Relaxed point defects in CuAlO2 (P63/mmc)

Each is one defect in a periodic cell, named by the atoms that it adds and removes. Nearby atoms may have rearranged, and its site needn't be the most stable one. Unless it was free, the lattice is the bulk crystal's, which may come from another functional.

Be in place of one Al atom (Al23BeCu24O48, charge -1), relaxed in r2SCAN:
96
Lattice="8.5349 4.9276 0 0 9.8553 0 0 0 11.2952" pbc="T T T"
Al 4.269 2.465 -0.001
Al 0.001 4.928 0
Al 2.845 4.928 -0.001
Al 5.736 4.927 0.001
Be 8.521 4.944 0.006
Al 1.398 7.433 -0.001
Al 4.268 7.392 -0.001
Al 7.135 7.352 0
Al 5.691 9.856 0
O 0.001 1.626 0.956
O 2.852 1.647 0.964
O 1.423 4.099 0.957
O 4.272 4.11 0.959
O 7.123 4.113 0.959
O 0 6.563 0.965
O 2.842 6.573 0.957
O 5.685 6.573 0.965
O 1.415 9.04 0.959
O 4.265 9.037 0.957
O 7.114 9.028 0.958
O 5.695 11.501 0.958
Cu 0.002 1.621 2.802
Cu 1.422 4.099 2.815
Cu 4.276 4.108 2.817
Cu 0.002 6.573 2.821
Cu 2.843 6.576 2.815
Cu 5.695 6.568 2.822
Cu 1.409 9.043 2.802
Cu 4.263 9.034 2.815
Cu 7.116 9.027 2.816
Cu 2.844 11.496 2.82
Cu 5.696 11.503 2.816
Cu 7.129 13.969 2.804
O 0.002 1.641 4.681
O 1.424 4.106 4.685
O 4.269 4.106 4.687
O 0.002 6.57 4.689
O 2.847 6.569 4.685
O 5.692 6.57 4.69
O 1.423 9.035 4.681
O 4.27 9.034 4.684
O 7.113 9.034 4.686
O 2.846 11.497 4.688
O 5.692 11.497 4.686
O 7.115 13.962 4.682
Al 1.423 2.461 5.647
Al 0.002 4.926 5.648
Al 2.847 4.927 5.648
Al 5.695 4.927 5.649
Al 1.424 7.393 5.647
Al 4.269 7.391 5.648
Al 7.116 7.389 5.648
Al 0.002 9.855 5.648
Al 2.845 9.854 5.647
Al 5.692 9.855 5.648
Al 4.27 12.318 5.648
Al 7.115 12.321 5.648
O 0.003 3.283 6.608
O 2.847 3.284 6.609
O 1.424 5.749 6.609
O 4.27 5.748 6.61
O 7.116 5.748 6.615
O 0.003 8.213 6.612
O 2.847 8.212 6.608
O 5.693 8.211 6.61
O 1.425 10.675 6.612
O 4.27 10.675 6.61
O 7.115 10.676 6.61
O 5.693 13.14 6.608
Cu 0.002 3.281 8.475
Cu 2.843 3.281 8.479
Cu 5.694 3.287 8.475
Cu 4.275 5.747 8.479
Cu 7.134 5.737 8.495
Cu 1.422 5.754 8.479
Cu 0.002 8.228 8.491
Cu 2.843 8.214 8.474
Cu 5.695 8.207 8.479
Cu 1.41 10.668 8.49
Cu 4.263 10.675 8.48
Cu 7.116 10.681 8.48
O 1.417 0.819 10.333
O 0 3.291 10.332
O 2.842 3.284 10.337
O 5.686 3.283 10.331
O 4.273 5.747 10.337
O 7.128 5.74 10.34
O 1.423 5.753 10.337
O 0 8.218 10.332
O 2.851 8.21 10.33
O 5.696 8.21 10.337
O 4.265 10.675 10.337
O 7.113 10.68 10.337
Al 1.401 2.422 11.293
Al 2.797 9.856 11.294
Al 7.138 12.36 11.294

Be in place of one Al atom (Al23BeCu24O48, atomic moments summing to 1.1 μB), relaxed in r2SCAN:
96
Lattice="8.5349 4.9276 0 0 9.8553 0 0 0 11.2952" pbc="T T T"
Al 1.4 2.428 0.004
Al 4.268 2.466 0
Al 0.001 4.931 0.001
Al 2.846 4.931 0.001
Al 5.735 4.93 0.003
Al 1.404 7.435 0.005
Al 4.269 7.394 0.001
Al 7.138 7.356 0.005
Al 2.799 9.856 0.004
Al 5.691 9.858 0.001
Al 7.134 12.36 0.004
O 0.002 1.648 0.97
O 2.851 1.647 0.968
O 1.425 4.107 0.962
O 4.274 4.11 0.963
O 7.122 4.113 0.964
O 0.001 6.569 0.967
O 2.845 6.573 0.962
O 5.688 6.574 0.967
O 1.422 9.037 0.966
O 4.267 9.038 0.961
O 7.114 9.035 0.962
O 5.695 11.504 0.963
Cu 0.003 1.633 2.807
Cu 1.424 4.104 2.818
Cu 4.277 4.11 2.818
Cu 7.133 4.119 2.803
Cu 0.005 6.575 2.822
Cu 2.848 6.576 2.817
Cu 5.695 6.571 2.822
Cu 1.413 9.042 2.805
Cu 4.267 9.035 2.817
Cu 7.117 9.032 2.818
Cu 2.846 11.497 2.822
Cu 5.696 11.504 2.818
O 0.003 1.644 4.681
O 2.847 1.644 4.687
O 1.426 4.109 4.685
O 4.272 4.108 4.685
O 7.117 4.11 4.679
O 0.003 6.575 4.687
O 2.849 6.573 4.685
O 5.695 6.572 4.687
O 1.423 9.038 4.681
O 4.271 9.037 4.685
O 7.117 9.036 4.685
O 5.693 11.501 4.685
Al 0.004 0.002 5.65
Al 1.427 2.465 5.65
Al 4.272 2.465 5.649
Al 0.004 4.93 5.649
Al 2.85 4.931 5.649
Al 5.696 4.932 5.65
Al 1.427 7.395 5.649
Al 4.272 7.393 5.649
Al 2.848 9.857 5.648
Al 5.695 9.857 5.649
Al 7.118 12.322 5.649
Al 7.117 7.392 5.651
O 0.005 3.285 6.611
O 2.851 3.287 6.614
O 4.273 5.75 6.614
O 7.12 5.749 6.619
O 1.427 5.751 6.614
O 0.005 8.216 6.619
O 2.85 8.215 6.61
O 5.695 8.215 6.614
O 1.427 10.678 6.619
O 4.272 10.678 6.614
O 7.118 10.679 6.614
O 5.697 13.143 6.611
Cu 1.414 0.819 8.494
Cu 0.002 3.288 8.477
Cu 2.844 3.284 8.481
Cu 5.695 3.29 8.476
Cu 7.132 5.744 8.496
Cu 1.423 5.76 8.481
Cu 4.278 5.752 8.481
Cu 0.004 8.236 8.495
Cu 2.848 8.216 8.476
Cu 5.697 8.21 8.481
Cu 4.264 10.678 8.481
Cu 7.117 10.687 8.481
O 1.409 0.817 10.336
O 0.001 3.294 10.33
O 2.842 3.285 10.336
O 5.686 3.285 10.33
O 4.275 5.748 10.336
O 7.134 5.74 10.34
O 1.421 5.76 10.336
O 0 8.241 10.339
O 2.851 8.212 10.328
O 5.697 8.211 10.337
O 4.263 10.677 10.336
O 7.114 10.687 10.336
Be 8.519 14.77 11.253
